Relaxed structures from a DFT study of Co substituting for Si at the coincidence interface of Si-terminated CoSi2(111) with N-terminated wurtzite AlN(000-1)

They can include metastable forms and reference structures, such as a clean host or a free molecule. Learned potentials proposed many of the starting structures, and made any amorphous part.

A periodic cell (Al52Co37N52Si71, net moment 2.6 μB), relaxed in r2SCAN with the first 53 atoms held:
212
Lattice="11.2757 0 0 -5.6379 9.765 0 -1.1469 0.1713 22.6088" pbc="T T T"
Co 1.336 0.037 0.411
Co 5.09 0.062 0.425
Co 3.143 3.246 0.444
Co -0.554 3.274 0.433
Co -2.417 6.636 0.377
Co 5.113 6.554 0.401
Co 3.284 9.759 0.373
Co 6.971 3.286 0.582
Si -0.534 5.492 1.172
Si 3.195 5.456 1.185
Si 1.358 8.713 1.197
Si 5.07 2.213 1.343
Si 8.859 2.172 1.307
Si 6.989 5.485 1.274
Si 5.119 8.709 1.316
Si -2.42 8.757 1.317
Si 1.305 2.182 1.351
N 0.176 6.709 19.482
N 4.488 2.232 19.63
N 7.559 2.936 19.614
N -0.649 3.712 19.625
N 2.351 4.533 19.625
N 5.415 5.24 19.62
N -2.798 5.924 19.609
N 3.19 7.514 19.621
N -2.012 8.928 19.637
N 0.988 9.7 19.614
N 9.715 0.719 19.677
N 1.488 1.466 19.693
N -5.023 8.213 19.681
Al 6.229 1.706 20.177
Al 4.09 4 20.186
Al 7.144 4.7 20.184
Al -1.04 5.482 20.207
Al 1.856 6.281 20.202
Al -0.272 8.388 20.196
Al 3.259 0.918 20.273
Al -1.973 2.517 20.271
Al 1.117 3.248 20.291
Al 4.889 6.96 20.266
Al -3.301 7.631 20.295
Al 2.716 9.279 20.291
Al 0.179 0.21 20.4
Si 0.177 4.501 22.486
Si -5.459 7.832 22.547
Si 2.111 7.807 22.468
Si -1.71 7.852 22.473
Si -1.66 1.294 22.553
Si 2.057 1.276 22.568
Si 5.848 1.311 22.583
Si 3.943 4.515 22.59
Si -3.594 4.557 22.588
Co 0.189 6.721 22.59
Si -2.422 6.574 2.746
Si 1.346 6.557 2.718
Si 3.232 9.781 2.749
Si 1.336 0.028 2.795
Si 5.083 0.041 2.776
Si -0.537 3.259 2.774
Si 3.199 3.254 2.806
Si 6.966 3.27 2.848
Si 5.093 6.556 2.757
Co -0.511 5.471 3.423
Co 3.194 5.462 3.454
Co 6.967 5.485 3.517
Co 1.336 8.712 3.468
Co 1.322 2.168 3.638
Co 5.078 2.172 3.635
Co 8.868 2.154 3.563
Co -2.425 8.725 3.587
Co 5.09 8.719 3.601
Si -2.402 4.376 4.168
Si 1.335 4.368 4.305
Si 5.077 4.39 4.286
Si -0.53 7.632 4.311
Si 3.193 7.623 4.332
Si -0.552 1.098 4.438
Si 6.986 1.087 4.38
Si -4.308 7.647 4.359
Si 3.195 1.098 4.466
Si -0.508 5.467 5.713
Si 8.861 2.146 5.825
Si 3.17 5.454 5.758
Si 6.952 5.511 5.763
Si 1.347 8.715 5.788
Si 1.322 2.135 5.931
Si 5.088 2.143 5.898
Si -2.415 8.713 5.868
Si 5.055 8.753 5.904
Co -2.437 4.395 6.4
Co 1.338 4.392 6.635
Co 5.085 4.42 6.599
Co -0.484 7.592 6.6
Co 3.129 7.584 6.642
Co -4.309 7.674 6.712
Co 7.051 1.074 6.82
Co -0.608 1.1 6.921
Co 3.188 1.056 6.873
Si 7.002 3.313 7.087
Si -0.586 3.372 7.12
Si 5.038 6.58 7.136
Si -2.36 6.518 7.15
Si 3.2 3.275 7.26
Si -0.513 9.718 7.312
Si 1.262 6.481 7.622
Si 3.193 9.592 7.625
Si -4.338 9.815 7.67
Si -2.448 4.139 8.688
Si 5.193 3.756 8.774
Si 1.485 4.245 8.925
Si 3.274 7.206 8.885
Co -0.752 7.29 8.961
Si -4.566 7.724 8.977
Si 6.918 0.513 9.065
Si -0.739 0.835 9.188
Co 7.13 2.741 9.241
Co -0.534 3.166 9.308
Co 5.278 5.956 9.253
Co -2.914 6.244 9.293
Co 3.377 2.623 9.414
Co -1.013 9.637 9.474
Co 1.659 6.23 10.115
Co 2.966 9.116 10.13
Si -0.852 5.355 10.221
Si 5.44 1.822 10.349
Si 8.949 2.167 10.33
Si 3.608 4.685 10.346
Si 6.992 4.771 10.274
Co -4.814 9.596 10.323
Si 1.202 2.377 10.419
Si -2.747 8.148 10.416
Si 4.914 7.809 10.536
Si 0.553 8.345 10.468
Si 2.952 0.801 10.597
N 6.043 1.774 12.132
N 9.182 2.396 12.114
N 3.986 4.161 12.128
N 7.069 4.766 12.099
N -1.061 5.398 12.066
N 1.079 3.068 12.151
N 1.901 6.219 12.225
N 4.966 7.147 12.219
N -3.088 7.782 12.2
N -0.08 8.473 12.207
N 2.778 9.269 12.228
N 0.241 0.2 12.313
N 3.206 0.959 12.381
Al -0.692 3.617 12.633
Al -2.8 5.966 12.642
Al 9.759 0.648 12.742
Al 7.447 2.976 12.671
Al 5.338 5.348 12.702
Al 4.393 2.354 12.801
Al 2.252 4.491 12.761
Al 0.219 6.687 12.753
Al 3.149 7.523 12.752
Al -4.901 8.281 12.809
Al 1.097 9.818 12.773
Al 1.469 1.398 12.934
Al -1.82 9.009 12.85
N 7.529 2.978 14.586
N -0.689 3.688 14.563
N 5.374 5.256 14.611
N -2.845 5.961 14.567
N 9.741 0.718 14.66
N 4.488 2.28 14.683
N 2.315 4.458 14.657
N 0.161 6.717 14.65
N 3.214 7.492 14.665
N -4.968 8.218 14.697
N -1.941 8.988 14.711
N 1.047 9.781 14.666
N 1.485 1.464 14.78
Al 6.231 1.754 15.248
Al -1.998 2.461 15.208
Al 7.114 4.735 15.195
Al -1.127 5.437 15.186
Al 1.917 6.23 15.213
Al 4.956 7.003 15.244
Al 2.789 9.252 15.238
Al 0.181 0.2 15.293
Al 3.228 0.977 15.297
Al 1.028 3.217 15.275
Al 4.063 4.022 15.259
Al -3.248 7.707 15.255
Al -0.219 8.484 15.252
N 6.239 1.73 17.145
N -1.986 2.467 17.12
N 7.123 4.72 17.108
N -1.122 5.441 17.077
N 1.926 6.235 17.102
N 4.953 6.991 17.146
N -3.28 7.704 17.149
N -0.252 8.48 17.125
N 2.778 9.25 17.141
N 0.179 0.206 17.189
N 3.218 0.96 17.185
N 1.05 3.223 17.165
N 4.08 3.998 17.153
Al 0.179 6.712 17.629
Al 4.502 2.233 17.736
Al 7.56 2.964 17.713
Al -0.683 3.712 17.729
Al 2.338 4.5 17.729
Al 5.396 5.245 17.722
Al -2.832 5.954 17.713
Al 3.209 7.498 17.717
Al -1.988 8.959 17.738
Al 1.037 9.725 17.719
Al 9.722 0.716 17.766
Al 1.476 1.463 17.779
Al -5.015 8.224 17.772

A periodic cell (Al52Co37N52Si71, net moment 0.7 μB), relaxed in r2SCAN with the first 53 atoms held:
212
Lattice="11.2757 0 0 -5.6379 9.765 0 -1.1469 0.1713 22.6088" pbc="T T T"
Co 1.336 0.037 0.411
Co 5.09 0.062 0.425
Co 3.143 3.246 0.444
Co -0.554 3.274 0.433
Co -2.417 6.636 0.377
Co 5.113 6.554 0.401
Co 3.284 9.759 0.373
Co 6.971 3.286 0.582
Si -0.534 5.492 1.172
Si 3.195 5.456 1.185
Si 1.358 8.713 1.197
Si 5.07 2.213 1.343
Si 8.859 2.172 1.307
Si 6.989 5.485 1.274
Si 5.119 8.709 1.316
Si -2.42 8.757 1.317
Si 1.305 2.182 1.351
N 0.176 6.709 19.482
N 4.488 2.232 19.63
N 7.559 2.936 19.614
N -0.649 3.712 19.625
N 2.351 4.533 19.625
N 5.415 5.24 19.62
N -2.798 5.924 19.609
N 3.19 7.514 19.621
N -2.012 8.928 19.637
N 0.988 9.7 19.614
N 9.715 0.719 19.677
N 1.488 1.466 19.693
N -5.023 8.213 19.681
Al 6.229 1.706 20.177
Al 4.09 4 20.186
Al 7.144 4.7 20.184
Al -1.04 5.482 20.207
Al 1.856 6.281 20.202
Al -0.272 8.388 20.196
Al 3.259 0.918 20.273
Al -1.973 2.517 20.271
Al 1.117 3.248 20.291
Al 4.889 6.96 20.266
Al -3.301 7.631 20.295
Al 2.716 9.279 20.291
Al 0.179 0.21 20.4
Si 0.177 4.501 22.486
Si -5.459 7.832 22.547
Si 2.111 7.807 22.468
Si -1.71 7.852 22.473
Si -1.66 1.294 22.553
Si 2.057 1.276 22.568
Si 5.848 1.311 22.583
Si 3.943 4.515 22.59
Si -3.594 4.557 22.588
Co 0.189 6.721 22.59
Si -2.411 6.535 2.738
Si 1.348 6.522 2.714
Si 5.087 6.51 2.743
Si -0.533 3.217 2.776
Si 3.2 3.21 2.798
Si 6.969 3.223 2.849
Si -4.297 9.748 2.787
Si 3.238 9.743 2.754
Si -0.548 9.762 2.771
Co -0.498 5.423 3.435
Co 3.183 5.412 3.464
Co 6.972 5.449 3.507
Co 1.342 8.671 3.48
Co 1.331 2.125 3.613
Co 5.076 2.121 3.625
Co 8.873 2.115 3.577
Co -2.415 8.671 3.574
Co 5.096 8.651 3.567
Si -2.402 4.346 4.141
Si 5.08 4.343 4.226
Si 1.34 4.298 4.33
Si -0.523 7.571 4.315
Si 3.203 7.567 4.328
Si -0.546 1.016 4.398
Si 3.203 1.032 4.434
Si 6.982 1.034 4.373
Si -4.301 7.597 4.353
Si -0.48 5.35 5.732
Si 6.957 5.416 5.748
Si 3.159 5.354 5.783
Si -2.399 8.616 5.844
Si 1.354 8.617 5.813
Si 1.324 2.001 5.855
Si 5.076 2.018 5.891
Si 8.886 1.974 5.855
Si 5.061 8.597 5.855
Co -2.421 4.25 6.365
Co 5.096 4.289 6.497
Co -0.466 7.449 6.626
Co 3.166 7.484 6.627
Co 1.337 4.24 6.712
Co -4.285 7.581 6.729
Co -0.541 0.931 6.798
Co 3.159 0.943 6.825
Co 7.027 0.977 6.782
Si -0.623 3.2 7.145
Si 6.998 3.212 7.077
Si -2.399 6.381 7.075
Si 5.062 6.428 7.158
Si 3.268 3.169 7.253
Si -0.543 9.633 7.318
Si 1.337 6.42 7.518
Si 3.215 9.546 7.595
Co 1.227 2.124 8.175
Si -2.465 4.298 8.648
Si 5.226 3.897 8.76
Si -0.992 7.533 8.826
Si 3.3 7.225 8.886
Si -4.664 8.076 8.89
Si 6.907 0.579 9.046
Si 1.619 4.383 8.991
Si -0.718 1.047 9.081
Co -2.992 6.463 9.247
Co 7.166 2.852 9.275
Co -0.461 3.523 9.343
Co 5.365 6.13 9.347
Co 3.368 2.757 9.451
Co -1.026 9.675 9.498
Co 1.65 6.344 10.134
Co 2.795 9.023 10.174
Si 5.453 1.906 10.344
Si 9.073 2.409 10.307
Si 7.029 4.879 10.284
Si -0.934 5.51 10.279
Co 0.789 0.103 10.37
Si 3.672 4.814 10.37
Si -2.952 8.361 10.444
Si 1.173 2.515 10.495
Si 4.879 8.01 10.542
Si 0.544 8.453 10.499
Si 2.978 0.939 10.637
N 6.05 1.865 12.134
N 9.207 2.504 12.113
N 4.002 4.269 12.14
N 7.082 4.86 12.109
N -1.095 5.534 12.104
N 1.08 3.181 12.212
N 1.888 6.304 12.243
N 4.965 7.256 12.21
N -3.148 7.898 12.22
N -0.112 8.55 12.222
N 2.756 9.358 12.256
N 0.217 0.318 12.351
N 3.212 1.067 12.423
Al 7.458 3.059 12.662
Al -0.694 3.732 12.657
Al 5.353 5.455 12.71
Al -2.829 6.086 12.671
Al 6.713 0.136 12.785
Al 9.736 0.751 12.753
Al 4.409 2.45 12.818
Al 2.265 4.587 12.783
Al 0.214 6.781 12.784
Al 3.144 7.609 12.755
Al -4.93 8.39 12.834
Al -1.843 9.097 12.854
Al 1.466 1.495 12.961
N 7.529 3.042 14.584
N -0.695 3.764 14.58
N 5.376 5.327 14.617
N -2.855 6.037 14.585
N 9.726 0.788 14.671
N 4.493 2.35 14.698
N 2.321 4.526 14.673
N 0.159 6.783 14.672
N 3.211 7.554 14.671
N -4.984 8.292 14.714
N -1.951 9.05 14.718
N 1.033 9.843 14.676
N 1.48 1.53 14.804
Al -2.003 2.528 15.217
Al 7.111 4.795 15.201
Al -1.136 5.506 15.201
Al 1.917 6.293 15.225
Al 2.78 9.312 15.24
Al 0.168 0.27 15.305
Al 3.227 1.041 15.302
Al 6.232 1.817 15.255
Al 1.027 3.285 15.284
Al 4.067 4.087 15.271
Al 4.95 7.067 15.255
Al -3.262 7.777 15.268
Al -0.23 8.547 15.263
N 6.238 1.765 17.15
N -1.989 2.505 17.127
N 7.12 4.754 17.111
N -1.127 5.478 17.086
N 1.925 6.271 17.11
N -0.257 8.515 17.133
N 2.774 9.284 17.144
N 0.173 0.244 17.197
N 3.216 0.996 17.189
N 1.047 3.262 17.171
N 4.081 4.034 17.161
N 4.95 7.025 17.154
N -3.286 7.741 17.157
Al 0.176 6.745 17.632
Al 4.501 2.264 17.738
Al 7.559 2.996 17.718
Al -0.685 3.745 17.732
Al 2.338 4.533 17.732
Al 5.396 5.277 17.726
Al -2.836 5.987 17.716
Al 3.206 7.531 17.721
Al -1.992 8.992 17.742
Al 1.035 9.757 17.722
Al 9.717 0.749 17.768
Al 1.474 1.497 17.779
Al -5.02 8.258 17.776

A periodic cell (Al52Co36N52Si72), relaxed in r2SCAN with the first 53 atoms held:
212
Lattice="11.2757 0 0 -5.6379 9.765 0 -1.1469 0.1713 22.6088" pbc="T T T"
Co 1.336 0.037 0.411
Co 5.09 0.062 0.425
Co 3.143 3.246 0.444
Co -0.554 3.274 0.433
Co -2.417 6.636 0.377
Co 5.113 6.554 0.401
Co 3.284 9.759 0.373
Co 6.971 3.286 0.582
Si -0.534 5.492 1.172
Si 3.195 5.456 1.185
Si 1.358 8.713 1.197
Si 5.07 2.213 1.343
Si 8.859 2.172 1.307
Si 6.989 5.485 1.274
Si 5.119 8.709 1.316
Si -2.42 8.757 1.317
Si 1.305 2.182 1.351
N 0.176 6.709 19.482
N 4.488 2.232 19.63
N 7.559 2.936 19.614
N -0.649 3.712 19.625
N 2.351 4.533 19.625
N 5.415 5.24 19.62
N -2.798 5.924 19.609
N 3.19 7.514 19.621
N -2.012 8.928 19.637
N 0.988 9.7 19.614
N 9.715 0.719 19.677
N 1.488 1.466 19.693
N -5.023 8.213 19.681
Al 6.229 1.706 20.177
Al 4.09 4 20.186
Al 7.144 4.7 20.184
Al -1.04 5.482 20.207
Al 1.856 6.281 20.202
Al -0.272 8.388 20.196
Al 3.259 0.918 20.273
Al -1.973 2.517 20.271
Al 1.117 3.248 20.291
Al 4.889 6.96 20.266
Al -3.301 7.631 20.295
Al 2.716 9.279 20.291
Al 0.179 0.21 20.4
Si 0.177 4.501 22.486
Si -5.459 7.832 22.547
Si 2.111 7.807 22.468
Si -1.71 7.852 22.473
Si -1.66 1.294 22.553
Si 2.057 1.276 22.568
Si 5.848 1.311 22.583
Si 3.943 4.515 22.59
Si -3.594 4.557 22.588
Co 0.189 6.721 22.59
Si 8.865 0.027 2.75
Si -2.423 6.576 2.747
Si 1.346 6.562 2.72
Si 1.339 0.035 2.792
Si 5.087 0.049 2.776
Si -0.535 3.269 2.776
Si 3.199 3.26 2.804
Si 6.969 3.274 2.849
Si 5.095 6.564 2.756
Co -0.512 5.48 3.434
Co 3.197 5.471 3.445
Co 6.967 5.487 3.518
Co 1.335 8.718 3.478
Co 1.322 2.171 3.637
Co 5.078 2.18 3.633
Co 8.874 2.166 3.572
Co -2.417 8.732 3.584
Co 5.087 8.735 3.591
Si -2.404 4.386 4.187
Si 1.339 4.372 4.299
Si 5.076 4.395 4.286
Si -0.533 7.639 4.306
Si 3.202 7.63 4.318
Si -4.308 7.657 4.329
Si -0.547 1.108 4.445
Si 6.989 1.099 4.377
Si 3.196 1.106 4.466
Si -0.502 5.487 5.73
Si 3.188 5.47 5.739
Si 8.876 2.173 5.833
Si 6.948 5.528 5.767
Si 1.349 8.721 5.799
Si 1.327 2.128 5.937
Si 5.087 2.17 5.892
Si -2.41 8.727 5.869
Si 5.057 8.784 5.9
Co -2.425 4.429 6.43
Co 1.36 4.392 6.61
Co 5.073 4.428 6.608
Co -0.493 7.612 6.635
Co 3.156 7.606 6.616
Co -4.319 7.721 6.655
Co 7.06 1.108 6.799
Co 3.181 1.055 6.888
Co -0.595 1.123 6.954
Si 7.004 3.346 7.088
Si -0.565 3.386 7.127
Si -2.438 6.551 7.149
Si 5.064 6.596 7.142
Si 3.2 3.274 7.26
Si -0.502 9.779 7.279
Si 1.323 6.481 7.469
Si 3.196 9.613 7.587
Si -4.338 9.767 7.745
Si -2.426 4.137 8.725
Si 5.199 3.751 8.78
Si 1.432 4.228 8.899
Si 3.211 7.247 8.87
Si -0.65 7.291 8.898
Si -4.496 7.439 8.919
Si 6.931 0.539 9.027
Si -0.767 0.748 9.217
Co 7.131 2.754 9.231
Co -0.535 3.065 9.298
Co 5.085 5.92 9.253
Co 3.384 2.562 9.405
Co -2.577 6.257 9.361
Co -0.969 9.546 9.447
Co 1.456 6.285 10.059
Co 2.931 9.12 10.14
Si 6.995 4.896 10.188
Si 5.437 1.8 10.332
Si 8.941 2.131 10.335
Si 3.562 4.592 10.347
Si -0.734 5.211 10.273
Co -4.769 9.513 10.255
Si 1.212 2.329 10.409
Si 4.937 7.786 10.496
Si -2.868 8.138 10.477
Si 0.642 8.427 10.518
Si 2.981 0.739 10.589
N 7.063 4.787 12.047
N 6.037 1.766 12.117
N 9.171 2.379 12.119
N 1.084 3.036 12.143
N 3.965 4.136 12.123
N -1.035 5.359 12.095
N 1.903 6.202 12.196
N 4.961 7.145 12.199
N -0.076 8.47 12.214
N 2.768 9.255 12.233
N 0.238 0.184 12.293
N -3.104 7.76 12.251
N 3.211 0.931 12.376
Al 7.435 2.99 12.635
Al -2.793 5.941 12.634
Al 9.758 0.633 12.737
Al -0.689 3.575 12.652
Al 5.331 5.34 12.669
Al 0.229 6.674 12.747
Al 3.151 7.506 12.739
Al 4.385 2.335 12.796
Al 2.237 4.475 12.764
Al -4.915 8.271 12.812
Al 1.095 9.825 12.797
Al 1.472 1.369 12.929
Al -1.82 8.991 12.858
N 7.521 2.975 14.565
N -0.688 3.667 14.573
N 5.369 5.246 14.59
N -2.843 5.944 14.565
N 0.163 6.71 14.647
N 9.739 0.706 14.656
N 4.484 2.269 14.678
N 2.308 4.45 14.655
N 3.21 7.479 14.656
N -4.976 8.209 14.7
N -1.94 8.976 14.717
N 1.045 9.776 14.677
N 1.485 1.448 14.776
Al 6.229 1.754 15.246
Al -2.007 2.45 15.203
Al 4.061 4.014 15.25
Al 7.109 4.727 15.187
Al -1.126 5.425 15.183
Al 1.914 6.221 15.214
Al 4.952 6.99 15.238
Al -3.251 7.694 15.249
Al 2.79 9.24 15.238
Al 0.178 0.19 15.295
Al 3.228 0.966 15.299
Al 1.028 3.201 15.277
Al -0.219 8.474 15.257
N 6.238 1.727 17.143
N -1.99 2.461 17.117
N 4.08 3.993 17.147
N 7.12 4.715 17.102
N -1.122 5.435 17.076
N 1.926 6.229 17.101
N 4.95 6.983 17.142
N -3.282 7.697 17.146
N -0.252 8.474 17.128
N 2.778 9.243 17.14
N 0.177 0.202 17.19
N 3.217 0.955 17.185
N 1.05 3.215 17.166
Al 0.178 6.706 17.63
Al 4.5 2.229 17.735
Al 7.559 2.961 17.713
Al -0.684 3.705 17.727
Al 2.338 4.494 17.728
Al 5.395 5.239 17.721
Al -2.833 5.948 17.71
Al 3.208 7.492 17.718
Al -1.99 8.953 17.737
Al 1.037 9.722 17.718
Al 9.72 0.712 17.766
Al 1.476 1.457 17.78
Al -5.017 8.218 17.77

A periodic cell (Al52Co37N52Si71, net moment 1.5 μB), relaxed in r2SCAN with the first 53 atoms held:
212
Lattice="11.2757 0 0 -5.6379 9.765 0 -1.1469 0.1713 22.6088" pbc="T T T"
Co 1.336 0.037 0.411
Co 5.09 0.062 0.425
Co 3.143 3.246 0.444
Co -0.554 3.274 0.433
Co -2.417 6.636 0.377
Co 5.113 6.554 0.401
Co 3.284 9.759 0.373
Co 6.971 3.286 0.582
Si -0.534 5.492 1.172
Si 3.195 5.456 1.185
Si 1.358 8.713 1.197
Si 5.07 2.213 1.343
Si 8.859 2.172 1.307
Si 6.989 5.485 1.274
Si 5.119 8.709 1.316
Si -2.42 8.757 1.317
Si 1.305 2.182 1.351
N 0.176 6.709 19.482
N 4.488 2.232 19.63
N 7.559 2.936 19.614
N -0.649 3.712 19.625
N 2.351 4.533 19.625
N 5.415 5.24 19.62
N -2.798 5.924 19.609
N 3.19 7.514 19.621
N -2.012 8.928 19.637
N 0.988 9.7 19.614
N 9.715 0.719 19.677
N 1.488 1.466 19.693
N -5.023 8.213 19.681
Al 6.229 1.706 20.177
Al 4.09 4 20.186
Al 7.144 4.7 20.184
Al -1.04 5.482 20.207
Al 1.856 6.281 20.202
Al -0.272 8.388 20.196
Al 3.259 0.918 20.273
Al -1.973 2.517 20.271
Al 1.117 3.248 20.291
Al 4.889 6.96 20.266
Al -3.301 7.631 20.295
Al 2.716 9.279 20.291
Al 0.179 0.21 20.4
Si 0.177 4.501 22.486
Si -5.459 7.832 22.547
Si 2.111 7.807 22.468
Si -1.71 7.852 22.473
Si -1.66 1.294 22.553
Si 2.057 1.276 22.568
Si 5.848 1.311 22.583
Si 3.943 4.515 22.59
Si -3.594 4.557 22.588
Co 0.189 6.721 22.59
Si -2.424 6.584 2.748
Si 1.342 6.569 2.725
Si 1.341 0.036 2.792
Si 8.864 0.038 2.756
Si 5.089 0.056 2.776
Si -0.536 3.286 2.78
Si 3.198 3.266 2.804
Si 5.098 6.571 2.757
Si 6.975 3.288 2.851
Co 3.196 5.477 3.446
Co -0.52 5.5 3.454
Co 6.973 5.497 3.524
Co 1.332 8.724 3.489
Co 1.321 2.174 3.632
Co 5.079 2.191 3.632
Co 8.877 2.185 3.581
Co -2.409 8.738 3.593
Co 5.085 8.743 3.589
Si -2.408 4.399 4.232
Si 1.334 4.379 4.288
Si 5.081 4.409 4.286
Si 3.205 7.638 4.319
Si -4.308 7.669 4.336
Si -0.532 7.655 4.344
Si -0.548 1.117 4.449
Si 6.995 1.116 4.375
Si 3.195 1.118 4.461
Si 3.19 5.477 5.739
Si 8.886 2.209 5.844
Si -0.508 5.519 5.757
Si 6.959 5.548 5.776
Si 1.357 8.735 5.802
Si 1.319 2.138 5.934
Si 5.09 2.217 5.881
Si -2.405 8.743 5.875
Si 5.057 8.794 5.895
Co -2.42 4.47 6.502
Co 1.341 4.397 6.577
Co 5.087 4.451 6.61
Co 3.156 7.614 6.617
Co -0.49 7.654 6.741
Co -4.312 7.75 6.656
Co 7.065 1.142 6.79
Co 3.176 1.075 6.882
Co -0.586 1.126 6.961
Si 7.004 3.368 7.117
Si 5.074 6.618 7.144
Si 5.155 0.088 7.217
Si 3.196 3.313 7.228
Si -0.556 3.393 7.16
Si -2.45 6.593 7.191
Si 1.355 6.45 7.468
Si 3.192 9.625 7.571
Si -4.324 9.774 7.796
Si 5.157 3.76 8.799
Si -2.443 4.065 8.786
Si 1.426 4.18 8.893
Si 3.218 7.245 8.883
Si -4.47 7.413 8.921
Si 6.926 0.509 9.023
Si -0.539 7.12 8.965
Si -0.787 0.706 9.209
Co 7.06 2.716 9.243
Co 5.1 5.928 9.239
Co -0.534 2.996 9.32
Co -0.87 9.33 9.306
Co 3.267 2.716 9.357
Co -2.551 6.225 9.382
Co 1.515 6.205 10.083
Co 2.945 9.142 10.146
Si 6.97 4.881 10.195
Co -4.794 9.475 10.235
Si 5.302 1.674 10.324
Si 8.906 2.064 10.338
Si 3.524 4.684 10.346
Si -0.709 5.114 10.297
Co 3.101 0.749 10.438
Si 1.267 2.241 10.446
Si 4.955 7.776 10.5
Si -2.857 8.213 10.468
Si 0.719 8.363 10.517
N 7.056 4.768 12.042
N 6.038 1.731 12.098
N 9.16 2.354 12.113
N 3.966 4.13 12.097
N -1.038 5.329 12.093
N 1.072 3.021 12.152
N 1.906 6.178 12.203
N 4.957 7.13 12.198
N -3.12 7.733 12.222
N -0.061 8.44 12.183
N 2.77 9.234 12.229
N 0.234 0.17 12.28
N 3.222 0.926 12.4
Al 7.42 2.961 12.624
Al -2.8 5.927 12.631
Al 9.76 0.615 12.74
Al -0.692 3.542 12.663
Al 5.325 5.323 12.669
Al 0.224 6.653 12.746
Al 3.153 7.487 12.747
Al 4.379 2.305 12.774
Al 2.239 4.44 12.762
Al -4.914 8.258 12.809
Al -1.831 9.001 12.798
Al 1.087 9.807 12.789
Al 1.504 1.338 12.899
N 7.519 2.961 14.559
N -0.693 3.652 14.578
N 5.368 5.236 14.589
N -2.844 5.929 14.559
N 0.163 6.692 14.642
N 9.735 0.692 14.657
N 4.492 2.264 14.674
N 2.31 4.435 14.655
N 3.209 7.466 14.658
N -4.977 8.197 14.696
N -1.938 8.954 14.688
N 1.044 9.76 14.671
N 1.482 1.432 14.765
Al 6.226 1.741 15.238
Al -2.012 2.436 15.202
Al 4.063 3.999 15.246
Al 7.108 4.714 15.181
Al -1.128 5.411 15.181
Al 1.913 6.205 15.213
Al 4.954 6.98 15.236
Al -3.246 7.686 15.236
Al -0.227 8.461 15.243
Al 2.786 9.228 15.238
Al 0.181 0.181 15.288
Al 3.231 0.949 15.265
Al 1.03 3.18 15.268
N 6.239 1.719 17.14
N -1.992 2.453 17.118
N 4.08 3.986 17.147
N 7.12 4.708 17.1
N -1.123 5.428 17.076
N 1.924 6.221 17.101
N 4.95 6.977 17.142
N -3.281 7.691 17.14
N -0.253 8.466 17.121
N 2.776 9.236 17.14
N 0.177 0.194 17.188
N 3.219 0.946 17.171
N 1.05 3.207 17.163
Al 0.177 6.7 17.627
Al 4.499 2.22 17.727
Al 7.557 2.954 17.71
Al -0.684 3.698 17.722
Al 2.337 4.486 17.724
Al 5.395 5.233 17.718
Al -2.833 5.943 17.706
Al 3.208 7.485 17.715
Al -1.99 8.948 17.729
Al 1.035 9.715 17.714
Al 9.72 0.705 17.762
Al 1.479 1.449 17.772
Al -5.016 8.212 17.765
